Relaxed structures from a DFT study of an O vacancy near the interface of HfO2/SiO2 on Si(001)

They can include metastable forms and reference structures, such as a clean host or a free molecule. Learned potentials proposed many of the starting structures, and made any amorphous part.

A reaction's end (FH5Hf33O129Si122), relaxed in r2SCAN:
290
Lattice="10.8885 0 0 0 10.8885 0 1.0762 -0.3654 37.9438" pbc="T T T"
O 2.853 2.744 0.128
O 8.315 8.127 0.179
Si 9.461 9.28 0.246
Si 4.035 3.867 0.271
Si 1.592 1.746 0.405
Si 2.004 7.06 0.362
Si 4.101 9.401 0.4
Si 7.2 6.984 0.479
Si 7.513 1.811 0.553
Si 9.183 3.592 0.587
Si 0.241 8.16 1.526
Si 2.826 0.065 1.598
Si 5.675 2.794 1.637
Si 8.486 0.034 1.698
Si 3.031 5.477 1.705
Si 5.632 8.209 1.725
Si 0.101 2.78 1.839
Si 8.309 5.398 1.78
Si 4.27 1.392 2.96
Si 9.783 6.809 2.982
Si 1.527 9.545 2.983
Si 7.032 9.589 3.028
Si 6.926 4.118 3.143
Si 1.561 4.174 3.054
Si 4.341 6.819 3.113
Si 9.782 1.31 3.179
Si 5.628 0.042 4.368
Si 8.347 2.721 4.427
Si 2.926 2.754 4.36
Si 0.213 5.506 4.425
Si 2.91 8.204 4.372
Si 8.4 8.183 4.352
Si 0.254 -0.037 4.479
Si 5.643 5.482 4.519
Si 4.282 9.559 5.749
Si 1.603 1.388 5.773
Si 6.977 1.379 5.769
Si 4.248 4.096 5.788
Si 9.732 4.108 5.76
Si 1.565 6.861 5.77
Si 7.052 6.856 5.789
Si 9.73 9.514 5.781
Si 2.947 0.034 7.145
Si 8.357 0.012 7.101
Si 0.211 2.744 7.12
Si 5.63 2.744 7.128
Si 2.907 5.487 7.122
Si 8.389 5.469 7.143
Si 5.655 8.208 7.128
Si 11.088 8.175 7.152
Si 4.307 1.392 8.516
Si 9.711 1.376 8.464
Si 1.561 4.13 8.48
Si 6.996 4.104 8.477
Si 4.286 6.826 8.484
Si 9.734 6.825 8.525
Si 1.565 9.547 8.486
Si 7.02 9.566 8.496
Si 11.052 -0.004 9.821
Si 8.339 2.729 9.833
Si 2.95 2.798 9.833
Si 5.649 5.464 9.847
Si 2.938 8.198 9.85
Si 5.684 0.039 9.867
Si 11.089 5.456 9.867
Si 8.359 8.196 9.87
Si 1.552 1.397 11.074
Si 9.682 4.095 11.181
Si 1.558 6.84 11.204
Si 6.981 6.836 11.218
Si 4.346 9.543 11.199
Si 7.013 1.395 11.273
Si 4.323 4.122 11.259
Si 9.696 9.56 11.26
Si 2.96 0.101 12.399
Si 11.043 2.667 12.439
Si 2.955 5.533 12.565
Si 8.342 5.475 12.556
Si 5.667 8.183 12.644
Si 11.083 8.186 12.584
Si 8.32 0.006 12.671
Si 5.681 2.761 12.671
Si 1.545 4.056 13.678
Si 1.661 9.613 13.738
Si 4.272 1.329 13.931
Si 9.763 1.34 13.948
Si 9.702 6.82 13.949
Si 7.044 4.157 14.037
Si 4.222 6.892 14.046
Si 7.001 9.537 14.122
Si 2.602 2.521 15.057
Si 10.99 5.216 15.05
Si 0.542 0.176 15.158
Si 8.761 3.018 15.224
Si 3.277 8.77 15.203
Si 5.085 10.409 15.229
Si 5.828 5.764 15.323
Si 8.177 7.893 15.443
O 1.547 1.389 15.599
O 9.962 4.068 15.671
O 6.826 7.012 15.673
H 0.867 5.855 16.148
O 3.004 3.34 16.401
H 5.357 -0.058 16.634
O 8.254 2.331 16.613
O 11.186 10.224 16.558
O 5.186 5.248 16.727
O 2.497 8.649 16.677
F 7.868 5.097 16.972
O 8.852 8.03 16.961
H 8.715 5.469 17.301
Si 1.274 9.33 17.517
Si 2.532 3.36 17.948
O 9.916 5.844 17.989
Si 8.005 2.89 18.121
O 0.989 3.927 18.062
O 6.413 3.356 18.179
Si 5.307 4.547 18.172
Si 9.769 7.486 18.191
O 11.227 8.166 18.163
O 2.604 1.86 18.53
O 3.778 4.17 18.639
Si 10.343 4.303 18.591
O 1.915 10.214 18.711
O 7.903 1.588 19.076
O 5.901 5.558 19.301
Si 2.015 0.736 19.512
O 9.038 7.748 19.635
O 11.384 1.232 19.875
O 6.698 10.172 19.977
O 10.571 4.572 20.165
Si 7.606 0.609 20.315
O 9.122 0.15 20.716
Si 6.369 5.172 20.807
O 2.891 0.594 20.857
Si 10.421 0.99 21.129
O 7.814 4.499 21.067
Si 9.213 7.98 21.24
Hf 6.028 8.825 21.256
O 5.277 4.136 21.453
O 6.394 6.65 21.504
O 7.03 1.322 21.638
O 10.383 8.927 21.643
O 3.271 5.757 21.662
Hf 9.685 4.427 21.858
O 4.194 8.23 21.872
O 10.061 2.381 21.963
O 7.86 8.561 22.031
O 9.319 6.553 22.062
O 1.592 7.706 22.136
O 2.818 3.152 22.165
Si 3.879 4.355 22.196
O 11.188 0.282 22.367
Si 3.053 7.189 22.362
O 5.47 10.25 22.56
Hf 3.1 1.042 22.778
O 11.286 4.818 23.14
Hf 0.736 9.221 23.141
Hf 7.573 6.63 23.327
O 2.637 9.945 23.284
Hf 6.573 0.874 23.516
O 4.866 1.935 23.566
O 1.602 1.834 23.794
O 6.468 5 23.821
O 3.837 4.588 23.856
Hf 10.45 1.538 24.003
O 8.417 1.974 24.023
O 8.854 4.858 23.953
O 3.371 7.203 24.038
O 5.898 7.606 24.065
Hf 4.473 9.191 24.119
Hf 1.841 3.847 24.189
Hf 10.427 6.032 24.734
O 11.477 7.82 24.663
O 10.645 10.587 24.742
O 8.737 7.447 24.778
O 6.215 10.164 24.891
Hf 7.499 3.604 25.027
Hf 5.042 5.916 24.991
O 3.701 0.344 25.075
O 10.987 3.091 25.276
O 6.562 1.687 25.528
O 1.379 5.486 25.47
Hf 4.523 2.197 25.712
O 2.71 3.029 25.922
O 5.584 4.013 25.941
Hf 2.167 7.32 26.016
O 3.721 8.775 26.019
O 6.705 6.269 26.328
O 3.761 6.024 26.513
O 8.6 9.768 26.515
O 9.786 5.993 26.608
Hf 6.819 -0.241 26.752
Hf 8.3 7.586 26.776
Hf 10.519 10.411 26.798
O 1.451 0.775 26.856
O 7.995 3.758 26.914
O 1.287 9.12 26.869
Hf 3.02 10.475 26.902
O 9.917 1.447 27.026
Hf 0.942 2.716 27.171
O 4.687 0.905 27.355
O 6.49 8.825 27.553
Hf 6.509 4.92 27.901
O 9.979 7.952 28.007
O 1.948 6.906 28.073
O 7.261 1.138 28.183
O 10.385 3.913 28.205
O 2.233 3.799 28.333
Hf 8.876 2.491 28.378
O 4.899 3.685 28.471
Hf 3.384 5.472 28.502
O 8.026 6.179 28.551
Hf 9.956 5.856 28.749
O 5.226 6.399 28.85
O 2.774 9.718 28.869
O 10.618 10.335 28.878
Hf 0.839 8.514 28.978
Hf 5.591 1.883 29.202
O 0.921 1.87 29.349
O 7.299 3.47 29.403
Hf 5.763 8.34 29.387
O 5.406 10.495 29.66
O 3.723 1.512 29.898
O 11.065 6.942 30.11
Hf 2.352 2.974 30.208
O 9.274 1.879 30.273
O 2.903 5.12 30.387
O 7.38 8.216 30.364
Hf 3.602 10.369 30.522
Hf 10.896 0.492 30.588
O 9.535 4.669 30.737
O 4.405 8.479 30.891
O 0.922 9.365 30.886
O 5.847 2.505 31.237
Hf 7.924 3.248 31.394
O 1.939 0.864 31.605
O 1.05 3.693 31.658
Si 7.707 8.409 31.935
Si 10.571 4.51 31.958
O 3.498 3.385 32.072
O 7.065 4.931 32.069
Hf 11.161 7.873 32.138
O 9.168 7.846 32.196
O 9.877 0.095 32.278
O 2.391 7.217 32.257
O 7.457 9.955 32.312
Si 4.828 2.601 32.511
Hf 2.51 5.19 32.463
O 7.804 1.71 32.627
O 11.23 5.821 32.621
O 6.497 7.592 32.75
O 3.202 9.842 32.698
Si 8.403 0.25 32.922
O 4.254 1.119 32.883
O 4.718 5.948 32.943
Si 2.74 0.479 32.993
Hf 4.051 7.958 32.956
O 9.749 3.6 33.061
Si 6.369 5.941 33.087
O 5.437 3.318 33.843
O 11.189 8.728 33.925
O 1.917 0.783 34.313
O 2.429 5.206 34.424
O 8.255 0.071 34.545
O 7.18 5.839 34.5
Si 9.972 3.446 34.722
O 3.408 7.625 34.814
O 11.498 2.889 35.06
O 9.249 7.473 35.233
O 3.477 2.546 35.321
O 8.775 2.519 35.25
O 9.63 4.921 35.276
Si 1.946 1.964 35.436
Si 5.105 2.803 35.371
Si 2.433 6.463 35.439
Si 10.745 8.147 35.356
O 6.188 1.574 35.52
Si 8.477 6.067 35.465
Si 7.802 1.249 35.554
O 11.814 6.991 35.727
O 5.433 3.815 36.609
O 10.797 9.235 36.592
O 1.853 1.279 36.902
O 2.861 5.896 36.903
O 7.855 6.004 36.965
O 8.15 0.79 37.054
H 5.825 9.608 37.132
H 10.747 3.65 37.202
O 4.094 7.9 37.867

A reaction's end (FH5Hf33O129Si122), relaxed in r2SCAN:
290
Lattice="10.8885 0 0 0 10.8885 0 1.0762 -0.3654 37.9438" pbc="T T T"
O 2.861 2.733 0.13
O 8.324 8.116 0.182
Si 9.468 9.271 0.248
Si 4.041 3.858 0.273
Si 1.598 1.738 0.406
Si 2.011 7.051 0.361
Si 4.11 9.39 0.403
Si 7.206 6.974 0.481
Si 7.518 1.801 0.553
Si 9.19 3.582 0.59
Si 0.249 8.15 1.527
Si 2.833 0.054 1.599
Si 5.682 2.783 1.639
Si 8.492 0.023 1.701
Si 3.036 5.466 1.707
Si 5.64 8.199 1.73
Si 0.108 2.769 1.843
Si 8.315 5.388 1.782
Si 4.279 1.38 2.963
Si 9.792 6.798 2.984
Si 1.537 9.533 2.985
Si 7.042 9.576 3.034
Si 6.934 4.106 3.145
Si 1.569 4.162 3.059
Si 4.35 6.807 3.117
Si 9.79 1.298 3.183
Si 5.636 0.03 4.373
Si 2.936 2.741 4.365
Si 8.355 2.71 4.43
Si 0.221 5.494 4.429
Si 2.919 8.192 4.375
Si 8.411 8.169 4.357
Si 5.653 5.469 4.523
Si 0.265 10.838 4.481
Si 1.615 1.373 5.779
Si 6.986 1.367 5.774
Si 4.258 4.083 5.792
Si 9.741 4.095 5.766
Si 1.575 6.849 5.774
Si 7.066 6.838 5.794
Si 4.292 9.545 5.754
Si 9.743 9.5 5.785
Si 8.37 0.002 7.103
Si 0.222 2.729 7.122
Si 5.639 2.731 7.134
Si 2.918 5.473 7.126
Si 5.669 8.193 7.128
Si 2.958 0.019 7.154
Si 8.4 5.453 7.157
Si 0.212 8.162 7.158
Si 4.317 1.379 8.525
Si 9.725 1.363 8.47
Si 1.57 4.114 8.483
Si 7.005 4.084 8.491
Si 4.301 6.811 8.486
Si 9.752 6.81 8.535
Si 1.576 9.53 8.498
Si 7.037 9.552 8.492
Si 11.064 -0.016 9.831
Si 8.353 2.707 9.846
Si 2.953 2.783 9.841
Si 5.704 0.022 9.864
Si 5.655 5.448 9.856
Si 11.107 5.438 9.879
Si 2.956 8.179 9.855
Si 8.376 8.189 9.872
Si 1.559 1.383 11.092
Si 9.691 4.082 11.191
Si 1.592 6.812 11.217
Si 6.996 6.828 11.211
Si 4.362 9.535 11.196
Si 7.038 1.355 11.285
Si 4.324 4.104 11.268
Si 9.715 9.544 11.272
Si 2.982 0.087 12.406
Si 11.04 2.648 12.457
Si 5.69 2.729 12.649
Si 2.972 5.506 12.61
Si 8.356 5.481 12.555
Si 5.682 8.174 12.633
Si 11.12 8.172 12.574
Si 8.338 -0.033 12.713
Si 1.529 4.032 13.714
Si 1.687 9.596 13.739
Si 4.3 1.316 13.937
Si 9.739 6.824 13.936
Si 9.77 1.326 13.989
Si 7.032 4.141 13.991
Si 4.263 6.905 14.06
Si 7.001 9.475 14.156
Si 2.622 2.497 15.062
Si 10.963 5.206 15.078
Si 0.564 0.146 15.165
Si 8.717 3.024 15.212
Si 3.292 8.759 15.234
Si 5.1 10.396 15.247
Si 5.86 5.739 15.319
Si 8.23 7.841 15.467
O 1.613 1.325 15.606
O 9.868 4.113 15.699
O 7.056 6.751 15.792
H 0.854 5.834 16.171
O 2.989 3.337 16.408
O 11.224 10.106 16.497
H 5.38 -0.063 16.648
O 8.055 2.445 16.575
O 5.13 5.314 16.714
O 2.542 8.613 16.72
O 8.899 8.117 16.951
F 10.44 1.566 17.403
H 11.076 2.25 17.521
Si 1.293 9.296 17.532
Si 2.499 3.377 17.948
O 0.879 3.819 18
O 9.909 5.882 17.965
Si 7.969 2.953 18.117
O 6.451 3.595 18.177
Si 5.24 4.67 18.184
Si 9.764 7.487 18.182
O 11.239 8.16 18.208
Si 10.22 4.374 18.531
O 2.619 1.891 18.555
O 3.712 4.245 18.63
O 1.912 10.243 18.696
O 7.752 1.662 19.062
O 5.782 5.693 19.327
Si 2.045 0.742 19.53
O 9.007 7.762 19.621
O 11.453 1.281 19.947
O 6.673 10.198 19.965
O 10.51 4.545 20.112
Si 7.587 0.635 20.287
O 9.135 0.204 20.579
Si 6.334 5.234 20.793
O 2.943 0.578 20.859
O 7.783 4.557 21.015
Si 10.403 1.022 21.115
Si 9.191 8.002 21.219
Hf 6.009 8.862 21.257
O 5.265 4.17 21.433
O 6.374 6.693 21.523
O 10.367 8.943 21.617
O 7.07 1.302 21.659
O 3.25 5.776 21.655
Hf 9.656 4.451 21.826
O 4.177 8.252 21.881
O 10.019 2.403 21.955
O 7.845 8.597 22.022
O 9.297 6.577 22.053
O 1.572 7.723 22.132
O 2.824 3.159 22.153
Si 3.869 4.376 22.187
O 11.099 0.284 22.377
Si 3.033 7.207 22.359
O 5.429 10.287 22.561
Hf 3.12 1.05 22.781
O 11.264 4.822 23.113
Hf 0.707 9.236 23.133
Hf 7.558 6.653 23.327
O 2.604 9.964 23.285
Hf 6.569 0.881 23.53
O 4.874 1.964 23.572
O 1.586 1.836 23.757
O 3.822 4.608 23.845
O 6.453 5.019 23.813
O 8.835 4.873 23.939
Hf 10.43 1.548 23.995
O 8.403 1.991 24.035
O 3.352 7.218 24.035
O 5.881 7.624 24.072
Hf 4.452 9.203 24.114
Hf 1.825 3.851 24.164
Hf 10.413 6.04 24.718
O 11.458 7.832 24.654
O 10.631 10.601 24.749
O 8.727 7.464 24.775
O 6.212 10.169 24.887
Hf 7.486 3.621 25.022
Hf 5.027 5.929 24.985
O 3.702 0.354 25.061
O 10.983 3.101 25.263
O 1.368 5.496 25.446
O 6.554 1.694 25.54
Hf 4.517 2.21 25.715
O 2.698 3.035 25.9
O 5.571 4.025 25.933
Hf 2.149 7.328 26.005
O 3.705 8.784 26.014
O 6.697 6.273 26.323
O 3.745 6.034 26.506
O 8.589 9.778 26.52
O 9.779 6.002 26.596
Hf 6.806 -0.234 26.753
Hf 8.291 7.594 26.772
Hf 10.509 10.422 26.796
O 1.446 0.785 26.852
O 7.985 3.766 26.91
O 1.274 9.128 26.865
Hf 3.011 10.482 26.897
O 9.914 1.46 27.024
Hf 0.934 2.726 27.157
O 4.677 0.906 27.352
O 6.479 8.828 27.55
Hf 6.502 4.927 27.898
O 9.97 7.957 28.004
O 1.929 6.907 28.063
O 7.256 1.143 28.185
O 10.381 3.922 28.198
O 2.232 3.801 28.321
Hf 8.869 2.501 28.375
O 4.895 3.683 28.461
Hf 3.371 5.48 28.492
O 8.02 6.184 28.546
Hf 9.951 5.865 28.741
O 5.216 6.402 28.845
O 2.768 9.723 28.861
O 10.611 10.341 28.878
Hf 0.83 8.52 28.973
Hf 5.587 1.888 29.201
O 0.916 1.877 29.348
O 7.293 3.477 29.402
Hf 5.756 8.343 29.385
O 5.399 10.496 29.657
O 3.718 1.515 29.896
O 11.057 6.949 30.107
Hf 2.348 2.98 30.201
O 9.269 1.886 30.27
O 2.893 5.125 30.378
O 7.372 8.217 30.363
Hf 3.593 10.371 30.517
Hf 10.893 0.499 30.585
O 9.532 4.672 30.736
O 4.397 8.481 30.887
O 0.924 9.37 30.882
O 5.845 2.507 31.235
Hf 7.922 3.252 31.392
O 1.936 0.867 31.604
O 1.049 3.696 31.655
Si 7.703 8.414 31.932
Si 10.57 4.513 31.956
O 3.499 3.392 32.065
O 7.064 4.935 32.07
Hf 11.158 7.877 32.134
O 9.166 7.854 32.193
O 9.874 0.098 32.275
O 2.388 7.221 32.255
O 7.454 9.961 32.307
Si 4.825 2.606 32.51
Hf 2.508 5.194 32.458
O 7.803 1.716 32.626
O 11.228 5.825 32.617
O 3.202 9.846 32.696
O 6.495 7.597 32.751
Si 8.4 0.254 32.918
O 4.251 1.125 32.883
O 4.717 5.952 32.941
Si 2.738 0.483 32.992
Hf 4.049 7.961 32.955
O 9.752 3.602 33.061
Si 6.368 5.945 33.088
O 5.435 3.321 33.843
O 11.188 8.726 33.925
O 1.916 0.783 34.313
O 2.429 5.207 34.419
O 8.254 0.071 34.541
O 7.178 5.842 34.501
Si 9.974 3.446 34.722
O 3.407 7.625 34.812
O 11.499 2.889 35.063
O 9.249 7.473 35.234
O 3.478 2.546 35.324
O 8.779 2.517 35.251
O 9.63 4.92 35.276
Si 1.947 1.963 35.438
Si 5.106 2.802 35.371
Si 2.434 6.461 35.437
Si 10.746 8.145 35.355
O 6.19 1.574 35.518
Si 8.477 6.066 35.466
Si 7.804 1.247 35.554
O 11.814 6.988 35.726
O 5.435 3.811 36.612
O 10.8 9.23 36.595
O 1.857 1.275 36.903
O 2.864 5.892 36.9
O 7.857 6 36.967
O 8.154 0.786 37.053
H 5.836 9.596 37.136
H 10.754 3.639 37.206
O 4.105 7.888 37.87

A reaction's end (FH5Hf33O129Si122), relaxed in r2SCAN:
290
Lattice="10.8885 0 0 0 10.8885 0 1.0762 -0.3654 37.9438" pbc="T T T"
O 2.864 2.73 0.132
O 8.327 8.112 0.185
Si 9.47 9.269 0.249
Si 4.043 3.856 0.274
Si 1.6 1.735 0.406
Si 2.012 7.047 0.361
Si 4.113 9.386 0.403
Si 7.208 6.971 0.483
Si 7.52 1.798 0.553
Si 9.192 3.578 0.591
Si 0.252 8.147 1.528
Si 2.835 0.051 1.598
Si 5.684 2.781 1.64
Si 8.493 0.02 1.701
Si 3.038 5.463 1.708
Si 5.642 8.195 1.731
Si 0.11 2.765 1.844
Si 8.317 5.384 1.783
Si 4.281 1.376 2.962
Si 9.794 6.793 2.984
Si 1.54 9.529 2.985
Si 7.044 9.573 3.034
Si 6.937 4.102 3.147
Si 1.571 4.158 3.06
Si 4.352 6.803 3.117
Si 9.792 1.294 3.183
Si 5.638 0.026 4.372
Si 2.938 2.736 4.364
Si 8.358 2.704 4.432
Si 0.223 5.49 4.43
Si 2.921 8.188 4.376
Si 8.414 8.165 4.356
Si 5.654 5.465 4.522
Si 0.267 10.834 4.481
Si 1.617 1.368 5.777
Si 6.989 1.36 5.774
Si 4.26 4.078 5.791
Si 9.743 4.09 5.766
Si 1.578 6.843 5.775
Si 7.068 6.834 5.793
Si 4.295 9.54 5.754
Si 9.746 9.495 5.784
Si 8.373 -0.007 7.104
Si 0.224 2.724 7.122
Si 5.643 2.727 7.131
Si 2.919 5.467 7.127
Si 5.672 8.187 7.129
Si 2.96 0.014 7.152
Si 8.402 5.448 7.155
Si 0.214 8.156 7.157
Si 4.321 1.376 8.52
Si 9.727 1.358 8.469
Si 1.572 4.107 8.486
Si 7.007 4.079 8.49
Si 4.304 6.804 8.485
Si 9.753 6.804 8.534
Si 1.579 9.525 8.494
Si 7.041 9.541 8.496
Si 11.066 -0.022 9.826
Si 8.354 2.702 9.845
Si 2.96 2.777 9.84
Si 5.708 0.021 9.858
Si 5.659 5.441 9.857
Si 11.105 5.431 9.879
Si 2.959 8.172 9.85
Si 8.379 8.174 9.878
Si 1.566 1.374 11.085
Si 9.688 4.075 11.196
Si 1.594 6.805 11.21
Si 7 6.808 11.223
Si 4.37 9.53 11.183
Si 7.038 1.352 11.285
Si 4.33 4.099 11.272
Si 9.718 9.538 11.267
Si 2.99 0.075 12.394
Si 11.055 2.648 12.447
Si 2.973 5.502 12.605
Si 8.35 5.454 12.583
Si 5.688 8.177 12.624
Si 11.123 8.164 12.567
Si 8.339 -0.039 12.704
Si 5.69 2.72 12.66
Si 1.536 4.028 13.715
Si 1.698 9.583 13.725
Si 4.291 1.304 13.934
Si 9.743 6.821 13.931
Si 9.785 1.319 13.963
Si 7.013 4.119 14.042
Si 4.261 6.917 14.04
Si 7.007 9.473 14.153
Si 0.578 0.131 15.144
Si 2.615 2.485 15.067
Si 10.974 5.211 15.073
Si 8.745 3.007 15.211
Si 3.295 8.76 15.239
Si 5.104 10.392 15.243
Si 5.842 5.766 15.317
Si 8.241 7.839 15.463
O 1.601 1.318 15.606
O 9.871 4.119 15.685
O 7.062 6.753 15.777
H 0.862 5.843 16.163
O 3.006 3.326 16.398
O 11.227 10.07 16.456
H 5.386 -0.062 16.642
O 8.273 2.308 16.636
O 5.066 5.422 16.709
O 2.554 8.625 16.729
O 8.905 8.108 16.949
H 9.541 1.434 17.156
Si 1.29 9.301 17.531
F 10.325 1.298 17.67
Si 2.513 3.378 17.942
O 6.532 3.683 17.913
O 0.968 3.95 18.032
O 9.925 5.874 17.968
Si 8.013 3.009 18.128
Si 5.266 4.686 18.128
Si 9.772 7.477 18.181
O 11.242 8.162 18.207
Si 10.307 4.374 18.529
O 2.635 1.894 18.552
O 3.777 4.202 18.609
O 1.879 10.265 18.693
O 7.642 1.774 19.109
O 5.833 5.641 19.311
Si 2.051 0.762 19.53
O 9.004 7.757 19.613
O 0.607 1.333 20.006
O 6.668 10.237 19.969
O 10.515 4.537 20.123
Si 7.576 0.679 20.293
O 9.14 0.267 20.502
Si 6.34 5.232 20.801
O 2.966 0.574 20.852
O 7.784 4.551 21.029
Si 10.397 1.05 21.116
Si 9.188 8.006 21.21
Hf 6.006 8.888 21.255
O 5.265 4.176 21.441
O 6.371 6.702 21.509
O 10.364 8.95 21.597
O 7.095 1.301 21.695
O 3.252 5.786 21.651
Hf 9.659 4.459 21.83
O 4.177 8.263 21.879
O 10.004 2.416 21.975
O 7.842 8.609 22.011
O 9.292 6.586 22.053
O 1.571 7.734 22.124
O 2.826 3.165 22.154
Si 3.867 4.386 22.188
O 11.041 0.281 22.386
Si 3.032 7.218 22.353
O 5.422 10.3 22.568
Hf 3.127 1.058 22.771
O 11.266 4.835 23.118
Hf 0.697 9.243 23.125
Hf 7.553 6.663 23.324
O 2.592 9.977 23.281
Hf 6.568 0.882 23.556
O 4.876 1.972 23.583
O 1.577 1.835 23.739
O 3.815 4.62 23.845
O 6.45 5.03 23.811
O 8.832 4.881 23.945
Hf 10.421 1.548 24.003
O 3.347 7.229 24.031
O 8.398 1.995 24.058
O 5.876 7.632 24.069
Hf 4.442 9.21 24.115
Hf 1.821 3.851 24.161
O 11.455 7.837 24.648
Hf 10.411 6.046 24.719
O 8.72 7.471 24.775
O 10.633 10.6 24.758
O 6.208 10.167 24.896
Hf 7.482 3.631 25.024
Hf 5.024 5.937 24.983
O 3.702 0.355 25.064
O 10.985 3.104 25.264
O 1.364 5.499 25.449
O 6.549 1.695 25.557
Hf 4.514 2.213 25.722
O 2.694 3.036 25.896
O 5.567 4.031 25.929
Hf 2.143 7.331 26.003
O 3.701 8.786 26.014
O 6.694 6.276 26.323
O 3.742 6.04 26.506
O 8.583 9.783 26.526
O 9.775 6.008 26.598
Hf 6.798 -0.233 26.764
Hf 8.286 7.598 26.773
Hf 10.504 10.424 26.8
O 1.444 0.788 26.856
O 7.982 3.77 26.913
O 1.27 9.129 26.868
Hf 3.007 10.484 26.898
O 9.912 1.464 27.026
Hf 0.931 2.729 27.157
O 4.673 0.903 27.358
O 6.476 8.824 27.554
Hf 6.498 4.93 27.898
O 9.965 7.962 28.007
O 1.923 6.908 28.064
O 7.255 1.144 28.194
O 10.379 3.926 28.2
O 2.232 3.801 28.32
Hf 8.867 2.504 28.377
O 4.894 3.68 28.457
Hf 3.365 5.484 28.49
O 8.015 6.187 28.548
Hf 9.947 5.869 28.741
O 5.211 6.4 28.846
O 2.765 9.722 28.863
O 10.609 10.344 28.883
Hf 0.827 8.523 28.975
Hf 5.585 1.89 29.204
O 0.914 1.88 29.352
O 7.29 3.481 29.405
Hf 5.754 8.34 29.389
O 5.396 10.493 29.658
O 3.717 1.515 29.901
O 11.053 6.952 30.109
Hf 2.348 2.981 30.201
O 9.268 1.89 30.272
O 2.892 5.127 30.378
O 7.37 8.215 30.367
Hf 3.59 10.369 30.518
Hf 10.892 0.502 30.588
O 9.53 4.674 30.739
O 4.394 8.48 30.89
O 0.924 9.372 30.885
O 5.844 2.509 31.238
Hf 7.92 3.254 31.393
O 1.935 0.868 31.608
O 1.048 3.698 31.656
Si 7.702 8.415 31.935
Si 10.569 4.514 31.957
O 3.498 3.394 32.067
O 7.064 4.938 32.073
Hf 11.157 7.879 32.135
O 9.164 7.857 32.198
O 9.873 0.1 32.277
O 2.387 7.222 32.258
O 7.451 9.963 32.307
Si 4.824 2.608 32.512
Hf 2.507 5.195 32.458
O 7.802 1.718 32.629
O 11.227 5.826 32.618
O 3.203 9.847 32.699
O 6.494 7.6 32.756
Si 8.399 0.255 32.919
O 4.25 1.128 32.888
O 4.717 5.953 32.943
Si 2.738 0.484 32.994
Hf 4.048 7.962 32.957
O 9.753 3.602 33.063
Si 6.367 5.947 33.09
O 5.435 3.323 33.845
O 11.189 8.726 33.927
O 1.916 0.783 34.316
O 2.427 5.206 34.419
O 8.253 0.071 34.542
O 7.178 5.842 34.504
Si 9.974 3.445 34.723
O 3.406 7.625 34.815
O 11.5 2.89 35.066
O 9.249 7.472 35.238
O 3.479 2.546 35.327
O 8.78 2.517 35.254
O 9.63 4.92 35.279
Si 1.948 1.963 35.439
Si 5.106 2.803 35.372
Si 2.433 6.459 35.438
Si 10.747 8.143 35.357
O 6.191 1.574 35.52
Si 8.477 6.065 35.467
Si 7.804 1.247 35.554
O 11.814 6.986 35.73
O 5.436 3.81 36.614
O 10.801 9.229 36.597
O 1.857 1.274 36.905
O 2.864 5.889 36.901
O 7.858 5.997 36.969
O 8.154 0.784 37.053
H 5.84 9.591 37.136
H 10.757 3.637 37.207
O 4.108 7.884 37.871
